Relaxed surfaces of Ho2Ni3Si5 (Ibam)

Miller indices refer to the conventional cell with roughly a = 9.6 Å, b = 11.1 Å, c = 5.6 Å. A slab's termination, or an adsorbate's site, needn't be the most stable one. Unless it was free, the lattice is the bulk crystal's, which may come from another functional.

A (101) slab with C added as an adsorbate (1 C, 8 Ho, 12 Ni and 20 Si atoms), relaxed in RPBE with the first 20 atoms held:
41
Lattice="7.9117 0 0 0.023 7.9116 0 0 0 24.0368" pbc="T T F"
Si 2.92 4.788 6.591
Ni 6.413 0.595 6.709
Si 4.14 0.861 7.007
Si 0.603 4.435 7.107
Si 6.619 6.259 7.056
Ho 1.504 7.36 7.124
Si 0.22 2.021 7.312
Ni 2.516 2.592 7.278
Ho 5.521 3.52 7.264
Ni 4.307 6.441 7.524
Ni 7.756 5.581 8.992
Si 3.753 2.039 9.16
Ho 6.363 0.509 9.413
Si 5.469 5.535 9.442
Ni 1.423 1.576 9.491
Si 7.615 3.322 9.477
Si 3.47 7.536 9.452
Ho 2.56 4.61 9.655
Si 1.056 7.224 10.03
Ni 5.392 3.287 10.236
Ni 4.563 6.654 11.298
Si 1.043 2.772 11.529
Ho 7.376 5.323 11.84
Ni 0.522 0.531 11.989
Si 6.566 2.358 12.039
Si 2.321 6.662 12.036
Ho 3.6 1.501 12.085
Si 4.511 4.4 12.061
Si 6.171 7.869 12.402
Ni 2.23 4.404 12.691
Ni 5.733 3.485 13.887
Si 1.681 0.148 14.068
Ho 4.238 6.329 14.289
Ni 7.381 7.365 14.316
Si 1.095 5.72 14.364
Ho 0.619 2.782 14.476
Si 3.569 3.376 14.501
Si 5.765 1.175 14.558
Ni 3.488 1.209 14.852
C 2.412 4.647 14.925
Si 6.788 5.183 14.972

A (101) slab (8 Ho, 12 Ni and 20 Si atoms), relaxed in RPBE with the first 20 atoms held:
40
Lattice="7.9117 0 0 0.023 7.9116 0 0 0 24.0368" pbc="T T F"
Si 2.92 4.788 6.591
Ni 6.413 0.595 6.709
Si 4.14 0.861 7.007
Si 0.603 4.435 7.107
Si 6.619 6.259 7.056
Ho 1.504 7.36 7.124
Si 0.22 2.021 7.312
Ni 2.516 2.592 7.278
Ho 5.521 3.52 7.264
Ni 4.307 6.441 7.524
Ni 7.756 5.581 8.992
Si 3.753 2.039 9.16
Ho 6.363 0.509 9.413
Si 5.469 5.535 9.442
Ni 1.423 1.576 9.491
Si 7.615 3.322 9.477
Si 3.47 7.536 9.452
Ho 2.56 4.61 9.655
Si 1.056 7.224 10.03
Ni 5.392 3.287 10.236
Ni 4.591 6.663 11.299
Si 1.008 2.725 11.509
Ho 7.422 5.343 11.882
Ni 0.624 0.462 12.05
Ho 3.588 1.529 12.119
Si 6.506 2.423 12.089
Si 4.513 4.414 12.094
Si 2.368 6.623 12.059
Si 6.201 0.003 12.377
Ni 2.226 4.366 12.551
Ni 5.671 3.518 14.016
Si 1.821 0.017 14.226
Ho 4.455 6.427 14.278
Ni 7.463 7.367 14.263
Ho 0.56 2.591 14.419
Si 1.468 5.512 14.441
Si 5.811 1.18 14.53
Si 3.361 3.682 14.486
Ni 3.54 1.437 14.825
Si 7.057 5.172 14.949

A (101) slab with O added as an adsorbate (8 Ho, 12 Ni, 1 O and 20 Si atoms), relaxed in RPBE with the first 20 atoms held:
41
Lattice="7.9117 0 0 0.023 7.9116 0 0 0 24.0368" pbc="T T F"
Si 2.92 4.788 6.591
Ni 6.413 0.595 6.709
Si 4.14 0.861 7.007
Si 0.603 4.435 7.107
Si 6.619 6.259 7.056
Ho 1.504 7.36 7.124
Si 0.22 2.021 7.312
Ni 2.516 2.592 7.278
Ho 5.521 3.52 7.264
Ni 4.307 6.441 7.524
Ni 7.756 5.581 8.992
Si 3.753 2.039 9.16
Ho 6.363 0.509 9.413
Si 5.469 5.535 9.442
Ni 1.423 1.576 9.491
Si 7.615 3.322 9.477
Si 3.47 7.536 9.452
Ho 2.56 4.61 9.655
Si 1.056 7.224 10.03
Ni 5.392 3.287 10.236
Ni 4.599 6.673 11.288
Si 1.01 2.725 11.513
Ho 7.424 5.335 11.885
Ni 0.627 0.463 12.042
Si 2.383 6.636 12.035
Ho 3.603 1.538 12.119
Si 6.517 2.399 12.076
Si 4.477 4.429 12.084
Si 6.224 7.901 12.38
Ni 2.173 4.38 12.576
Ni 5.683 3.51 13.991
Si 1.833 0.021 14.243
Ho 4.41 6.437 14.275
Ni 7.485 7.316 14.251
Ho 0.553 2.59 14.443
Si 3.398 3.694 14.433
Si 1.512 5.549 14.447
Si 5.825 1.158 14.529
Ni 3.56 1.458 14.818
Si 6.946 5.201 14.941
O 0.57 4.586 15.642

A (101) slab with O added as an adsorbate (8 Ho, 12 Ni, 1 O and 20 Si atoms), relaxed in RPBE with the first 20 atoms held:
41
Lattice="7.9117 0 0 0.023 7.9116 0 0 0 24.0368" pbc="T T F"
Si 2.92 4.788 6.591
Ni 6.413 0.595 6.709
Si 4.14 0.861 7.007
Si 0.603 4.435 7.107
Si 6.619 6.259 7.056
Ho 1.504 7.36 7.124
Si 0.22 2.021 7.312
Ni 2.516 2.592 7.278
Ho 5.521 3.52 7.264
Ni 4.307 6.441 7.524
Ni 7.756 5.581 8.992
Si 3.753 2.039 9.16
Ho 6.363 0.509 9.413
Si 5.469 5.535 9.442
Ni 1.423 1.576 9.491
Si 7.615 3.322 9.477
Si 3.47 7.536 9.452
Ho 2.56 4.61 9.655
Si 1.056 7.224 10.03
Ni 5.392 3.287 10.236
Ni 4.582 6.688 11.276
Si 1.011 2.738 11.539
Ho 7.416 5.339 11.882
Ni 0.573 0.482 12.007
Si 2.368 6.581 12.038
Ho 3.595 1.54 12.112
Si 6.51 2.422 12.095
Si 4.513 4.449 12.058
Si 6.18 0.004 12.357
Ni 2.256 4.315 12.634
Ni 5.653 3.552 13.995
Si 1.777 0.007 14.088
Ni 7.412 7.397 14.247
Ho 4.424 6.46 14.263
Si 1.409 5.581 14.385
Si 5.748 1.229 14.49
Ho 0.606 2.604 14.525
Si 3.405 3.827 14.678
Ni 3.474 1.347 14.886
Si 7.018 5.2 14.943
O 2.473 2.857 15.721
